Relaxed structures from a DFT study of a free-standing (101) film of 5 cation layers cut from tetragonal (P42/nmc) ZrO2; indexed on a 3.6 × 3.6 × 5.2 Å cell, with 1 HCl taken up on each face per 45 Å² cell

They can include metastable forms, forms that only their symmetry keeps from distorting, and reference structures, such as a clean host or a free molecule. Many lattices were held, and may come from another functional. Learned potentials proposed many of the starting structures, and made any amorphous part.

A film (2 Cl, 2 H, 40 O and 20 Zr atoms), relaxed in r2SCAN+rVV10:
64
Lattice="7.1895 0 0 3.5947 6.3247 0 0 0 31.1" pbc="T T F"
Cl 5.511 1.508 7.005
H 7.304 0.206 7.63
O 0.42 0.03 8.531
O 3.492 0.203 8.948
O 8.962 3.654 9.039
O 5.434 3.728 9.084
Zr 5.307 1.484 9.444
Zr 7.203 4.616 9.611
Zr 3.601 4.542 9.732
Zr 1.831 1.393 9.762
O 3.64 2.376 10.245
O 7.127 2.106 10.262
O 9.178 5.936 10.427
O 5.224 5.844 10.619
O 7.258 4.441 11.634
O 3.52 4.403 11.783
O 1.836 1.708 11.924
O 5.356 1.624 12.106
Zr 9.006 5.726 12.54
Zr 3.61 2.524 12.626
Zr 7.174 2.52 12.566
Zr 5.383 5.685 12.635
O 3.565 0.202 13.214
O 7.22 0.267 13.163
O 5.434 3.808 13.456
O 8.926 3.813 13.486
O 3.606 2.375 14.667
O 7.167 2.355 14.669
O 8.999 5.973 14.935
O 5.373 5.926 14.983
Zr 3.591 0.474 15.542
Zr 8.979 3.639 15.531
Zr 7.187 0.49 15.571
Zr 5.385 3.656 15.56
O 7.199 4.528 16.119
O 3.573 4.481 16.167
O 1.813 1.775 16.434
O 5.371 1.755 16.435
O 3.545 0.321 17.646
O 7.24 0.317 17.616
O 5.413 3.927 17.889
O 8.948 3.863 17.939
Zr 1.805 1.609 18.538
Zr 5.369 1.606 18.476
Zr 7.19 4.77 18.467
Zr 3.565 4.728 18.562
O 3.623 2.504 18.998
O 7.143 2.423 19.177
O 9.053 6.052 19.32
O 5.315 6.015 19.468
O 7.348 4.612 20.483
O 3.395 4.519 20.675
O 1.851 2.024 20.842
O 5.341 1.754 20.857
Zr 7.149 2.739 21.34
Zr 8.974 5.913 21.371
Zr 5.372 5.84 21.491
Zr 3.674 2.647 21.656
O 3.546 0.404 22.017
O 7.207 0.475 22.064
O 5.486 3.928 22.154
O 8.555 4.104 22.572
H 8.867 3.923 23.471
Cl 3.466 2.625 24.095

A film (2 Cl, 2 H, 40 O and 20 Zr atoms), relaxed in r2SCAN+rVV10:
64
Lattice="7.1895 0 0 3.5947 6.3247 0 0 0 31.3" pbc="T T F"
H 2.429 1.095 7.018
O 2.138 1.795 7.608
Cl 6.866 0.078 8.128
O 3.704 0.177 9.168
O 5.386 3.607 9.221
O 8.92 3.752 9.303
Zr 1.882 1.493 9.529
Zr 7.133 4.581 9.797
Zr 5.313 1.444 9.973
Zr 3.571 4.482 9.962
O 7.229 2.103 10.416
O 3.514 2.376 10.473
O 5.168 5.913 10.578
O 9.269 5.891 10.781
O 7.147 4.456 11.806
O 3.676 4.388 12.003
O 5.337 1.72 12.123
O 1.807 1.609 12.326
Zr 5.356 5.739 12.693
Zr 3.544 2.505 12.835
Zr 7.192 2.522 12.759
Zr 8.994 5.692 12.81
O 7.15 0.267 13.349
O 3.613 0.205 13.385
O 8.942 3.81 13.637
O 5.484 3.831 13.672
O 3.593 2.378 14.863
O 7.217 2.355 14.854
O 5.375 5.964 15.127
O 8.996 5.948 15.155
Zr 3.579 0.47 15.727
Zr 8.982 3.636 15.746
Zr 5.393 3.671 15.707
Zr 7.195 0.49 15.759
O 3.59 4.489 16.342
O 7.189 4.532 16.303
O 1.82 1.774 16.636
O 5.392 1.769 16.603
O 3.561 0.326 17.826
O 7.247 0.318 17.802
O 5.416 3.927 18.1
O 8.954 3.883 18.093
Zr 5.372 1.621 18.643
Zr 1.807 1.609 18.733
Zr 3.574 4.734 18.746
Zr 7.193 4.776 18.65
O 3.618 2.508 19.176
O 7.154 2.428 19.358
O 9.06 6.065 19.504
O 5.328 6.023 19.652
O 7.358 4.617 20.665
O 3.406 4.526 20.854
O 5.344 1.769 21.04
O 1.857 2.03 21.027
Zr 7.153 2.747 21.522
Zr 8.98 5.925 21.55
Zr 5.378 5.848 21.677
Zr 3.677 2.657 21.843
O 3.553 0.41 22.201
O 7.212 0.484 22.245
O 5.496 3.939 22.342
O 8.576 4.107 22.751
H 8.871 3.939 23.657
Cl 3.481 2.628 24.282

A film (2 Cl, 2 H, 40 O and 20 Zr atoms), relaxed in r2SCAN+rVV10:
64
Lattice="7.1895 0 0 3.5947 6.3247 0 0 0 31.2" pbc="T T F"
Cl 1.922 1.513 6.997
H 3.708 0.22 7.62
O 4.024 0.037 8.517
O 7.092 0.213 8.938
O 5.37 3.665 9.025
O 9.031 3.736 9.073
Zr 1.713 1.493 9.437
Zr 3.611 4.624 9.599
Zr 5.427 1.401 9.75
Zr 7.198 4.552 9.718
O 7.235 2.387 10.232
O 3.536 2.115 10.25
O 5.589 5.945 10.415
O 8.822 5.852 10.605
O 3.666 4.45 11.621
O 7.12 4.412 11.772
O 5.435 1.714 11.913
O 1.762 1.633 12.09
Zr 5.416 5.734 12.528
Zr 3.582 2.528 12.552
Zr 7.207 2.533 12.614
Zr 8.98 5.693 12.62
O 3.628 0.277 13.149
O 7.163 0.208 13.206
O 9.035 3.816 13.442
O 5.334 3.82 13.469
O 3.578 2.364 14.658
O 7.206 2.383 14.651
O 5.41 5.976 14.923
O 8.968 5.927 14.968
Zr 7.186 0.478 15.525
Zr 5.383 3.648 15.515
Zr 8.982 3.67 15.545
Zr 3.598 0.495 15.561
O 3.605 4.541 16.107
O 7.166 4.482 16.161
O 1.78 1.755 16.407
O 5.419 1.781 16.41
O 3.687 0.316 17.6
O 7.133 0.327 17.637
O 5.338 3.858 17.922
O 9.014 3.93 17.877
Zr 1.741 1.627 18.435
Zr 5.391 1.614 18.511
Zr 3.599 4.771 18.475
Zr 7.149 4.721 18.56
O 7.199 2.536 18.938
O 3.528 2.412 19.158
O 5.468 6.065 19.258
O 8.941 5.995 19.463
O 3.889 4.568 20.492
O 6.945 4.554 20.696
O 1.694 1.724 20.797
O 5.44 2.019 20.84
Zr 3.502 2.672 21.297
Zr 5.357 5.959 21.307
Zr 8.917 5.869 21.47
Zr 7.267 2.636 21.74
O 7.102 0.366 22.025
O 9.096 3.936 22.035
O 3.585 0.53 22.05
Cl 5.03 4.005 23.142
O 7.609 2.457 23.662
H 7.206 1.774 24.203
